Relaxed surfaces of SiSe (Pnma)

Miller indices refer to the conventional cell with roughly a = 10.7 Å, b = 3.6 Å, c = 4.5 Å. A slab's termination, or an adsorbate's site, needn't be the most stable one. Unless it was free, the lattice is the bulk crystal's, which may come from another functional.

A (011) slab (16 Se and 16 Si atoms), relaxed in r2SCAN+D4:
32
Lattice="5.8827 0 0 0 10.5206 0 0 0 24.2091" pbc="T T F"
Se 0.432 1.548 7
Se 3.373 3.712 7
Si 3.902 1.351 7.488
Si 0.961 3.909 7.488
Si 4.39 5.41 8.416
Si 1.449 10.371 8.416
Se 2.46 6.733 8.732
Se 5.402 9.048 8.732
Se 3.999 1.639 9.935
Se 1.058 3.621 9.935
Si 1.637 1.334 10.393
Si 4.578 3.927 10.393
Si 2.531 6.475 11.045
Si 5.472 9.306 11.045
Se 0.066 6.816 11.45
Se 3.008 8.964 11.45
Se 1.63 1.556 12.759
Se 4.572 3.704 12.759
Si 5.049 1.215 13.164
Si 2.107 4.045 13.164
Si 0.06 6.594 13.816
Si 3.001 9.187 13.816
Se 3.58 6.9 14.274
Se 0.639 8.881 14.274
Se 5.119 1.473 15.477
Se 2.177 3.788 15.477
Si 3.189 0.149 15.793
Si 0.248 5.111 15.793
Si 3.677 6.611 16.721
Si 0.736 9.17 16.721
Se 1.265 6.808 17.209
Se 4.206 8.972 17.209
